Relaxed crystal structures

EuCN2 (Pnma), relaxed in r2SCAN:
{"group": "Pnma", "cell": {"a": 12.246, "b": 3.894, "c": 5.389}, "sites": [["Eu", "4c", 0.1318, 0.25, 0.11], ["C", "4c", 0.3783, 0.25, 0.1116], ["N", "4c", 0.3288, 0.25, 0.912], ["N", "4c", 0.4248, 0.25, 0.314]]}

V3B3C (Cmcm), relaxed in r2SCAN:
{"group": "Cmcm", "cell": {"a": 3.005, "b": 26.735, "c": 2.957}, "sites": [["V", "4c", 0, 0.0482, 0.25], ["V", "4c", 0, 0.86, 0.25], ["V", "4c", 0, 0.713, 0.25], ["B", "4c", 0, 0.4838, 0.25], ["B", "4c", 0, 0.4191, 0.25], ["B", "4c", 0, 0.6166, 0.25], ["C", "4c", 0, 0.7876, 0.25]]}

Ti3Mo4B8C2 (Immm), relaxed in r2SCAN:
{"group": "Immm", "cell": {"a": 3.151, "b": 33.149, "c": 3.041}, "sites": [["Ti", "2a", 0, 0, 0], ["Ti", "4h", 0, 0.0796, 0.5], ["Mo", "4g", 0, 0.1566, 0], ["Mo", "4g", 0, 0.2845, 0], ["B", "4g", 0, 0.4735, 0], ["B", "4h", 0, 0.4474, 0.5], ["B", "4h", 0, 0.3943, 0.5], ["B", "4g", 0, 0.3665, 0], ["C", "4g", 0, 0.2193, 0]]}

Si15C17 (I-43m), relaxed in r2SCAN:
{"group": "I-43m", "cell": {"a": 8.627}, "sites": [["C", "2a", 0, 0, 0], ["Si", "6b", 0, 0.5, 0.5], ["Si", "24g", 0.2465, 0.2465, -0.0018], ["C", "8c", 0.1117, 0.1117, 0.1117], ["C", "24g", 0.3729, 0.3729, 0.1244]]}

Si7BC7N (R3m), relaxed in r2SCAN:
{"group": "R3m", "cell": {"a": 6.019, "c": 15.177}, "sites": [["B", "3a", 0, 0, -0.026], ["N", "3a", 0, 0, 0.137], ["Si", "3a", 0, 0, 0.4974], ["C", "3a", 0, 0, 0.6209], ["Si", "9b", 0.5011, 0.4989, -0.0032], ["C", "9b", 0.4998, 0.5002, 0.1212], ["Si", "9b", -0.1662, 0.1662, 0.166], ["C", "9b", 0.1563, -0.1563, 0.9571]]}

Si35BC35N (P31m), relaxed in r2SCAN:
{"group": "P31m", "cell": {"a": 10.615, "c": 7.551}, "sites": [["B", "1a", 0, 0, 0.954], ["Si", "6d", 0.3276, 0.1629, -0.0008], ["Si", "3c", 0.5009, 0, 0.0002], ["Si", "2b", "1/3", "2/3", 0.0001], ["N", "1a", 0, 0, 0.2716], ["C", "6d", 0.3299, 0.1651, 0.2496], ["C", "3c", 0.5002, 0, 0.2502], ["C", "2b", "1/3", "2/3", 0.2497], ["Si", "3c", 0.1634, 0, 0.3349], ["Si", "3c", 0.6672, 0, 0.3342], ["Si", "6d", 0.4988, 0.1662, 0.3334], ["C", "3c", 0.1668, 0, 0.5828], ["C", "3c", 0.6675, 0, 0.5844], ["C", "6d", 0.5001, 0.1666, 0.5831], ["Si", "3c", 0.8347, 0, 0.6682], ["Si", "3c", 0.3334, 0, 0.6669], ["Si", "6d", 0.5005, 0.8334, 0.6673], ["C", "3c", 0.8463, 0, 0.9189], ["C", "3c", 0.3341, 0, 0.9164], ["C", "6d", 0.5027, 0.8338, 0.9171]]}
